Relaxed structures: In0.75Al0.25As0.3125P0.125Sb0.5625/Hg0.3125Mg0.6875S0.125Te0.875 on MgSe0.1875Te0.8125(110)

Each layer is strained to the substrate's lattice, and an alloy is one quasirandom cell.

Bulk Hg0.3125Mg0.6875S0.125Te0.875, strained in its (110) plane (5 Hg, 11 Mg, 2 S and 14 Te atoms), relaxed in r2SCAN+rVV10:
32
Lattice="8.9873 0 0 0 12.71 0 0 0 9.0648" pbc="T T T"
Mg 4.516 0.013 1.133
Te 6.795 4.839 1.094
Te 2.197 4.896 1.101
Hg 8.949 12.7 1.108
Mg 4.521 6.384 1.159
Te 2.267 11.041 1.186
Te 6.695 11.008 1.197
Mg 8.959 6.547 1.39
Hg 2.217 3.203 3.312
Te 4.501 1.576 3.421
Te 8.942 1.582 3.446
Te 4.509 7.928 3.444
S 8.968 7.939 3.425
Mg 2.047 9.33 3.43
Mg 6.934 9.338 3.429
Hg 6.722 3.303 3.459
Te 2.298 4.841 5.604
Mg 4.743 6.237 5.635
Te 2.208 11.05 5.631
Te 6.733 11.058 5.618
S 6.75 4.825 5.656
Hg 8.927 6.344 5.678
Mg 4.466 12.668 5.666
Mg 8.965 12.675 5.692
Mg 6.762 3.426 7.699
Te 4.597 1.623 7.907
Te 8.897 1.641 7.881
Hg 2.242 3.191 7.895
Te 4.505 7.872 7.883
Mg 2.257 9.503 7.929
Mg 6.707 9.545 7.926
Te 8.951 7.946 8.002

A superlattice of the two layers (8 Al, 10 As, 10 Hg, 24 In, 22 Mg, 4 P, 4 S, 18 Sb and 28 Te atoms), relaxed in r2SCAN:
128
Lattice="8.9873 0 0 0 12.71 0 0 0 35.4327" pbc="T T T"
Sb 6.742 11.179 0.89
As 2.2 11.268 0.943
As 6.759 4.632 1.039
In 4.417 0.021 1.112
P 2.235 4.829 1.112
In 4.512 6.118 1.148
In 0.025 0.087 1.168
In 8.971 6.13 1.209
Al 6.864 3.293 3.124
In 2.21 9.748 3.106
As 8.888 1.808 3.196
In 2.125 3.315 3.182
Sb 4.459 8.036 3.173
In 6.754 9.633 3.188
Sb 4.571 1.832 3.262
Sb 0.014 7.96 3.365
In 8.919 0.324 5.439
In 4.537 6.367 5.415
Sb 2.201 11.343 5.438
Sb 6.876 4.754 5.452
Sb 2.103 4.961 5.479
Sb 6.792 11.159 5.548
In 4.555 0.192 5.58
Al 8.93 6.549 5.653
As 8.898 1.83 7.635
P 8.906 7.976 7.598
Sb 4.574 8.065 7.631
Al 6.937 9.422 7.603
In 2.085 9.555 7.634
As 4.585 1.834 7.666
In 2.238 3.235 7.684
Al 6.759 3.187 7.692
In 8.986 6.291 9.645
Sb 6.788 11.135 9.638
In 4.449 0.055 9.657
In 0.024 0.165 9.708
As 6.774 4.675 9.7
P 2.206 4.841 9.689
In 4.477 6.161 9.717
As 2.189 11.282 9.683
As 8.902 1.813 11.809
Al 6.872 3.275 11.769
In 2.125 3.357 11.792
In 2.222 9.7 11.823
Sb 4.566 1.813 11.893
Sb 4.449 7.952 11.883
In 6.744 9.548 11.931
Sb 0.025 7.895 12.003
In 8.919 0.308 14.02
Sb 6.87 4.742 14.082
Sb 2.109 4.944 14.133
Sb 2.214 11.36 14.105
In 4.56 0.226 14.246
In 4.541 6.359 14.177
Sb 6.78 11.188 14.211
Al 8.921 6.527 14.335
As 8.885 1.804 16.213
In 2.286 3.091 16.223
Al 6.732 3.111 16.244
P 8.871 7.999 16.239
In 2.098 9.424 16.157
Al 6.916 9.427 16.219
As 4.624 1.737 16.42
Sb 4.598 8.05 16.377
Hg 8.95 0.098 18.132
Mg 4.539 12.64 18.321
Te 6.817 4.729 18.404
Mg 8.94 6.635 18.428
Te 6.796 10.912 18.427
Te 2.154 4.851 18.469
Mg 4.515 6.288 18.512
Te 2.21 11.027 18.535
S 8.972 7.827 20.618
Te 8.941 1.438 20.714
Te 4.517 1.456 20.673
Hg 2.206 3.061 20.67
Mg 2.041 9.216 20.717
Mg 6.962 9.242 20.69
Hg 6.756 3.174 20.819
Te 4.531 7.846 20.783
Te 2.311 4.754 22.909
Hg 8.935 6.253 22.922
Te 2.236 10.948 22.911
Te 6.758 10.971 22.867
Mg 4.487 12.579 22.938
S 6.745 4.74 22.97
Mg 4.746 6.156 22.957
Mg 0.013 12.576 22.988
Mg 6.756 3.339 25.012
Te 4.596 1.529 25.18
Te 8.893 1.551 25.17
Hg 2.238 3.105 25.21
Te 4.499 7.786 25.194
Mg 2.252 9.414 25.205
Mg 6.7 9.45 25.165
Te 8.948 7.856 25.253
Te 6.792 4.744 27.468
Te 2.204 4.798 27.487
Mg 4.521 6.294 27.522
Te 2.252 10.945 27.531
Te 6.679 10.926 27.49
Mg 4.489 12.627 27.463
Hg 8.936 12.619 27.476
Mg 8.962 6.449 27.704
Hg 2.232 3.095 29.709
S 8.964 7.863 29.719
Mg 6.939 9.269 29.717
Te 4.516 1.464 29.758
Te 8.95 1.474 29.83
Te 4.517 7.859 29.785
Mg 2.045 9.231 29.77
Hg 6.735 3.206 29.852
Mg 4.716 6.138 31.94
Te 6.762 10.959 31.924
Te 2.294 4.736 31.99
S 6.739 4.759 32.039
Hg 8.945 6.253 31.953
Te 2.223 10.924 31.991
Mg 4.474 12.556 32.002
Mg 0.015 12.581 32.095
Mg 6.745 3.385 34.125
Te 4.517 1.634 34.155
Te 8.964 1.667 34.21
Te 4.444 7.759 34.222
Mg 6.687 9.399 34.204
Te 8.98 7.845 34.317
Mg 2.246 9.54 34.397
Hg 2.254 3.384 34.53
